Relaxed structures: Zn0.25Cd0.75Se/Hg0.375Cd0.1875Mg0.4375S0.6875Se0.3125 on InP(001)

Each layer is strained to the substrate's lattice, and an alloy is one quasirandom cell.

Bulk Hg0.375Cd0.1875Mg0.4375S0.6875Se0.3125, strained in its (001) plane (3 Cd, 6 Hg, 7 Mg, 11 S and 5 Se atoms), relaxed in r2SCAN+rVV10:
32
Lattice="8.3226 0 0 0 8.3226 0 0 0 11.6673" pbc="T T T"
Hg 4.237 0.025 0.583
Cd 8.25 0.008 0.605
Hg 4.181 4.141 0.681
Cd 8.32 4.145 0.683
S 2.086 4.162 2.115
Se 2.084 8.316 2.122
S 6.25 0.039 2.184
S 6.255 4.116 2.181
Mg 6.208 2.08 3.534
Hg 2.102 2.138 3.701
Hg 2.167 6.174 3.682
Hg 6.196 6.241 3.652
Se 8.208 2.189 5.13
Se 4.266 2.093 5.201
Se 0.012 6.194 5.223
S 4.176 6.205 5.269
Mg 4.1 8.265 6.591
Cd 0.023 0.064 6.66
Mg 4.166 4.194 6.686
Mg 8.305 4.16 6.753
S 2.088 4.071 8.013
S 2.142 0.078 8.059
S 6.226 4.16 8.071
Se 6.157 8.316 8.122
Hg 2.073 6.228 9.446
Mg 2.081 2.085 9.48
Mg 6.242 2.15 9.483
Mg 6.243 6.163 9.472
S 4.166 2.115 10.777
S 8.319 2.101 10.805
S 4.228 6.212 10.846
S 8.25 6.212 10.866

A superlattice of the two layers (22 Cd, 11 Hg, 8 Mg, 15 S, 33 Se and 7 Zn atoms), relaxed in r2SCAN:
96
Lattice="8.3226 0 0 0 8.3226 0 0 0 35.9501" pbc="T T T"
Cd 4.105 4.213 0.803
Cd 4.1 8.272 0.809
Zn 0.03 0.012 0.898
Cd 0.028 4.147 0.88
Se 6.315 8.285 2.243
Se 6.204 4.189 2.357
Se 1.986 8.314 2.417
Se 2.093 4.169 2.511
Cd 6.22 2.04 3.833
Zn 2.061 2.058 3.805
Zn 2.053 6.263 3.838
Cd 6.241 6.273 3.934
Se 0.101 2.08 5.265
Se 4.024 2.065 5.273
Se 0.131 6.24 5.348
Se 4.008 6.246 5.329
Cd 0.06 0.034 6.904
Cd 4.089 0.019 6.917
Cd 0.049 4.124 6.913
Cd 4.079 4.13 6.919
Se 6.242 0.001 8.419
Se 6.237 4.161 8.446
Se 2.07 0.113 8.586
Se 2.054 4.032 8.614
Cd 2.067 6.247 10.027
Cd 6.28 6.258 10.049
Zn 2.057 2.053 10.065
Cd 6.269 2.067 10.057
Se 4.042 2.074 11.475
Se 0.125 1.967 11.57
Se 4.158 6.238 11.589
Se 0.029 6.355 11.678
Zn 0.081 0.027 13.099
Cd 4.077 0.031 13.138
Cd 0.093 4.132 13.081
Cd 4.048 4.12 13.124
Se 6.365 0.045 14.444
Se 6.245 4.136 14.536
Se 1.957 0.009 14.72
Se 2.055 4.156 14.838
Cd 6.289 6.276 16.026
Zn 2.034 2.051 16.142
Cd 6.31 2.065 16.118
Zn 2.043 6.274 16.129
Se 4.073 2.062 17.497
Se 4.086 6.271 17.478
Se 0.108 2.082 17.648
Se 0.08 6.24 17.59
Hg 4.15 4.175 19.105
Cd 0.023 4.188 19.24
Hg 4.185 8.322 19.151
Cd 8.291 8.295 19.217
S 6.218 4.131 20.645
S 6.23 0.03 20.7
S 2.118 4.174 20.661
Se 2.093 8.307 20.748
Mg 6.201 2.097 22.013
Hg 6.192 6.227 22.168
Hg 2.11 2.17 22.261
Hg 2.183 6.144 22.263
Se 8.185 2.18 23.629
Se 4.298 2.098 23.714
S 4.202 6.216 23.817
Se 8.318 6.18 23.751
Mg 4.118 8.284 25.11
Cd 0.009 0.06 25.172
Mg 4.198 4.191 25.182
Mg 8.304 4.135 25.252
S 2.105 4.066 26.475
S 2.149 0.09 26.552
S 6.236 4.163 26.56
Se 6.155 0.002 26.65
Hg 2.104 6.22 27.905
Mg 2.103 2.104 27.957
Mg 6.238 2.178 27.976
Mg 6.243 6.15 27.963
S 0.007 2.126 29.239
S 4.174 2.158 29.266
S 4.24 6.176 29.343
S 8.263 6.2 29.308
Hg 4.276 0.031 30.67
Cd 8.232 0.017 30.665
Cd 8.317 4.147 30.8
Hg 4.2 4.14 30.915
Se 2.077 8.318 32.145
S 6.275 0.072 32.281
S 2.053 4.151 32.272
S 6.309 4.109 32.371
Mg 6.267 2.058 33.707
Hg 2.105 6.23 33.747
Hg 2.013 2.074 33.778
Hg 6.262 6.29 33.772
Se 4.221 2.084 35.22
S 4.162 6.242 35.246
Se 8.236 1.962 35.365
Se 0.039 6.354 35.401
